Relaxed structures from a DFT study of the aqueous cleavage of the Si-N bond of Si(CH3)(NH2)2-NHSiH3 (a cluster model of SiCN) by HF with H3O⁺; 3 further explicit waters, its parts already together

They can include metastable forms and fragments. Learned potentials proposed many of the starting structures.

The reactants' complex (1 C, 1 F, 21 H, 3 N, 4 O and 2 Si atoms, charge +1, singlet), relaxed in B3LYP-D4 in a continuum of water:
32
pbc="F F F"
C 0.441 1.058 -2.61
Si -0.288 0.687 -0.977
N -0.633 -1.08 -0.791
N 1.003 0.883 0.293
N -1.677 1.53 -0.526
Si -2.428 2.963 -1.176
F 1.447 -2.591 -0.443
O 1.466 -2.736 2.148
O -2.193 -0.731 1.566
O 3.193 -0.672 -0.514
O 0.264 -0.397 2.686
H 0.778 2.105 -2.655
H 1.31 0.404 -2.785
H -0.296 0.89 -3.41
H -1.158 -1.448 -1.595
H -1.244 -1.219 0.047
H 1.896 0.384 0.03
H 1.245 1.872 0.435
H -2.156 1.125 0.289
H -3.829 2.68 -1.571
H -1.639 3.375 -2.359
H -2.437 4.056 -0.173
H 0.721 -1.278 2.582
H 0.961 -3.516 2.421
H 1.451 -2.745 1.149
H 3.863 -0.803 0.173
H 0.235 -1.713 -0.669
H 0.725 0.503 1.235
H 2.628 -1.494 -0.498
H -2.757 -1.4 1.983
H -1.408 -0.635 2.157
H 0.511 -0.06 3.56

The products' complex (1 C, 1 F, 21 H, 3 N, 4 O and 2 Si atoms, charge +1, singlet), relaxed in B3LYP-D4 in a continuum of water:
32
pbc="F F F"
C -2.369 0.168 0.385
Si -1.017 -0.283 1.579
N -0.652 1.565 2.115
N -1.323 -2.224 1.304
N 0.103 0.158 -2.608
Si -0.166 1.86 -2.352
F -1.44 -0.556 3.144
O 2.702 -0.568 -1.727
O 0.569 -0.42 1.163
O 2.696 1.198 0.497
O 1.619 -2.487 -0.131
H -2.381 1.235 0.12
H -2.28 -0.422 -0.541
H -3.345 -0.079 0.835
H -1.481 2.03 2.499
H 0.079 1.629 2.833
H -2.293 -2.483 1.51
H -0.734 -2.806 1.909
H -0.453 -0.474 -2.027
H 0.765 2.595 -3.241
H 0.136 2.164 -0.934
H -1.553 2.32 -2.639
H 0.925 -1.255 0.747
H -1.138 -2.526 0.341
H 1.889 0.721 0.799
H 2.297 -2.975 0.36
H 1.819 -0.306 -2.101
H 0.028 -0.159 -3.577
H 2.371 2.052 0.175
H -0.334 2.135 1.323
H 2.116 -1.893 -0.755
H 2.844 0.087 -1.007

An intermediate (1 C, 1 F, 21 H, 3 N, 4 O and 2 Si atoms, charge +1, singlet), relaxed in B3LYP-D4 in a continuum of water:
32
pbc="F F F"
C -1.178 -1.234 2.442
Si -0.54 -0.402 0.892
N -2.036 0.95 1.006
N 1.045 -1.615 0.783
N -1.052 -0.919 -0.681
Si -2.422 -0.591 -1.689
F 2.87 -0.62 -1.388
O 1.5 0.743 -2.782
O 0.306 2.496 -1.197
O 3.173 0.883 0.916
O 0.459 0.932 1.046
H -0.954 -0.606 3.32
H -0.734 -2.225 2.616
H -2.272 -1.358 2.398
H -2.984 0.56 0.99
H -1.995 1.689 0.296
H 1.678 -1.401 -0.001
H 0.765 -2.596 0.684
H -0.425 -1.587 -1.13
H -3.701 -0.814 -0.964
H -2.449 0.813 -2.178
H -2.35 -1.505 -2.853
H 1.612 -1.566 1.635
H 1.032 1.428 -2.213
H 0.8 0.216 -3.2
H 3.265 0.352 0.098
H -1.951 1.433 1.906
H 2.254 -0.032 -2.007
H 3.664 0.391 1.592
H 0.813 3.316 -1.092
H 1.443 0.834 1.082
H 0.363 2.036 -0.324

An intermediate (1 C, 1 F, 21 H, 3 N, 4 O and 2 Si atoms, charge +1, singlet), relaxed in B3LYP-D4 in a continuum of water:
32
pbc="F F F"
C -1.498 -0.369 1.996
Si -0.018 -0.718 0.852
N 1.229 -1.133 2.325
N -0.466 -2.692 0.865
N -1.181 -0.506 -0.776
Si -0.461 -0.807 -2.401
F 1.224 -1.224 -0.227
O -1.094 2.587 -0.511
O 0.916 3.31 -2.23
O 2.687 1.737 -0.807
O 0.526 0.917 0.773
H -2.352 -1.034 1.789
H -1.85 0.666 1.863
H -1.243 -0.491 3.061
H 2.15 -1.426 1.984
H 0.911 -1.857 2.977
H -1.236 -2.95 0.24
H 0.331 -3.271 0.584
H -2.041 -1.059 -0.666
H 0.672 0.113 -2.592
H -0.082 -2.23 -2.482
H -1.517 -0.515 -3.4
H -0.756 -3.012 1.794
H -1.512 0.469 -0.737
H 2.116 2.287 -1.398
H 1.34 1.082 0.248
H 1.38 -0.289 2.885
H -1.526 3.25 0.048
H 3.037 1.039 -1.38
H 0.696 2.955 -3.105
H -0.504 2.057 0.095
H 0.125 3.116 -1.668

An intermediate (1 C, 1 F, 21 H, 3 N, 4 O and 2 Si atoms, charge +1, singlet), relaxed in B3LYP-D4 in a continuum of water:
32
pbc="F F F"
C 1.254 0.545 -2.403
Si 0.448 0.218 -0.762
N 0.677 1.578 0.482
N 2.106 -0.576 -0.019
N -1.301 1.02 -1.215
Si -2.362 -0.007 -2.259
F -0.428 0.76 2.696
O -2.637 1.105 1.338
O 0.499 -3.143 1.161
O 1.318 -1.14 2.795
O -0.418 -1.113 -0.347
H 0.593 1.02 -3.141
H 1.628 -0.4 -2.828
H 2.126 1.202 -2.251
H 0.23 2.463 0.217
H 0.245 1.293 1.427
H 2.935 0.014 -0.15
H 2.32 -1.467 -0.48
H -1.856 0.977 1.941
H -3.206 0.913 -3.053
H -1.506 -0.811 -3.153
H -3.192 -0.846 -1.377
H 2.037 -0.781 0.995
H 0.773 -2.553 1.907
H -3.035 1.945 1.609
H -1.18 1.95 -1.636
H 1.66 1.806 0.67
H 0.626 -0.421 2.855
H 1.76 -1.173 3.656
H -0.245 -3.663 1.501
H -0.046 -1.892 0.145
H -1.821 1.176 -0.32

An intermediate (1 C, 1 F, 21 H, 3 N, 4 O and 2 Si atoms, charge +1, singlet), relaxed in B3LYP-D4 in a continuum of water:
32
pbc="F F F"
C -1.082 -1.121 2.466
Si -0.537 -0.452 0.815
N -1.978 0.951 0.888
N 1.035 -1.622 0.737
N -1.078 -1.011 -0.719
Si -2.414 -0.646 -1.768
F 2.875 -0.707 -1.122
O 1.511 0.784 -2.719
O 0.279 2.447 -1.071
O 3.031 0.833 0.86
O 0.536 0.919 0.856
H -0.609 -0.531 3.27
H -0.781 -2.17 2.602
H -2.172 -1.054 2.6
H -2.927 0.563 0.914
H -1.961 1.657 0.142
H 1.694 -1.399 -0.044
H 0.759 -2.604 0.639
H -0.49 -1.737 -1.129
H -3.713 -0.771 -1.056
H -2.343 0.739 -2.3
H -2.366 -1.608 -2.893
H 1.588 -1.576 1.599
H 0.747 1.884 -1.761
H 0.86 0.218 -3.161
H 3.121 0.217 0.059
H -1.875 1.478 1.762
H 2.036 0.17 -2.121
H 3.471 0.389 1.601
H 0.791 3.267 -0.992
H 1.584 0.846 0.966
H 0.408 1.648 0.079

An intermediate (1 C, 1 F, 21 H, 3 N, 4 O and 2 Si atoms, charge +1, singlet), relaxed in B3LYP-D4 in a continuum of water:
32
pbc="F F F"
C -1.64 -2.478 -1.244
Si -0.711 -0.98 -0.647
N -2.246 0.217 -1.08
N -1.062 -0.551 1.146
N 0.325 0.038 -1.568
Si 2.011 -0.194 -1.91
F 0.668 -1.873 -0.062
O -0.016 1.995 1.801
O 2.611 1.411 1.894
O -1.434 2.918 -0.369
O 2.308 -1.304 2.08
H -0.979 -3.347 -1.373
H -2.418 -2.749 -0.51
H -2.15 -2.276 -2.199
H -2.421 0.212 -2.09
H -3.128 -0.074 -0.645
H -2.06 -0.539 1.386
H -0.619 -1.22 1.786
H -0.087 0.833 -2.055
H 2.379 0.837 -2.915
H 2.885 -0.014 -0.726
H 2.296 -1.532 -2.486
H 2.573 0.422 1.941
H -0.688 0.394 1.409
H -0.9 2.686 0.427
H -0.259 2.345 2.671
H 3.061 1.603 1.057
H 0.969 1.852 1.829
H -2.097 3.55 -0.053
H -2.082 1.209 -0.815
H 1.784 -1.569 1.296
H 3.126 -1.821 2.024

An intermediate (1 C, 1 F, 21 H, 3 N, 4 O and 2 Si atoms, charge +1, singlet), relaxed in B3LYP-D4 in a continuum of water:
32
pbc="F F F"
C -1.522 -2.151 -1.771
Si -0.86 -0.842 -0.612
N -2.488 0.327 -0.991
N -1.351 -0.802 1.075
N 0.154 0.444 -1.305
Si 1.676 0.04 -2.087
F 0.611 -1.698 -0.183
O 0.831 2.222 0.635
O 3.015 1.374 1.63
O -0.934 1.604 2.339
O 2.36 -1.235 1.854
H -0.881 -3.044 -1.799
H -2.534 -2.463 -1.466
H -1.599 -1.753 -2.797
H -2.592 0.543 -1.987
H -3.361 -0.13 -0.71
H -2.353 -0.866 1.259
H -0.879 -1.482 1.67
H -0.358 1.134 -1.859
H 1.988 1.167 -3.003
H 2.772 -0.081 -1.101
H 1.602 -1.207 -2.886
H 3.194 1.742 2.509
H 0.596 1.543 -0.097
H -1.123 0.713 1.904
H 0.107 2.078 1.364
H 2.817 0.408 1.775
H 1.732 1.92 1.049
H -1.759 2.11 2.271
H -2.459 1.226 -0.497
H 1.711 -1.41 1.139
H 1.885 -1.432 2.676

An intermediate (1 C, 1 F, 21 H, 3 N, 4 O and 2 Si atoms, charge +1, singlet), relaxed in B3LYP-D4 in a continuum of water:
32
pbc="F F F"
C 0.907 -1.197 0.321
Si 0.98 0.665 0.355
N 2.107 0.725 -1.247
N -0.23 1.63 -0.419
N -0.013 0.815 2.089
Si 0.841 0.278 3.583
F 2.254 1.346 1.16
O -2.461 -0.709 1.725
O -2.334 -0.195 -0.998
O -1.27 -1.992 -2.779
O 0.885 -0.48 -3.575
H 1.893 -1.614 0.586
H 0.673 -1.535 -0.701
H 0.16 -1.627 1.001
H 1.645 0.33 -2.092
H 2.967 0.185 -1.108
H -1.612 0.479 -0.881
H -0.834 2.237 0.131
H -0.293 1.795 2.225
H 1.635 1.421 4.075
H 1.697 -0.872 3.238
H -0.183 -0.116 4.575
H -0.911 0.294 1.989
H -3.243 -0.285 2.11
H -2.542 -0.562 0.753
H -0.98 -2.767 -2.275
H 2.406 1.677 -1.483
H -1.691 -1.395 -2.112
H -0.022 2.081 -1.309
H -3.083 0.29 -1.378
H 0.544 0.133 -4.243
H 0.108 -1.036 -3.317
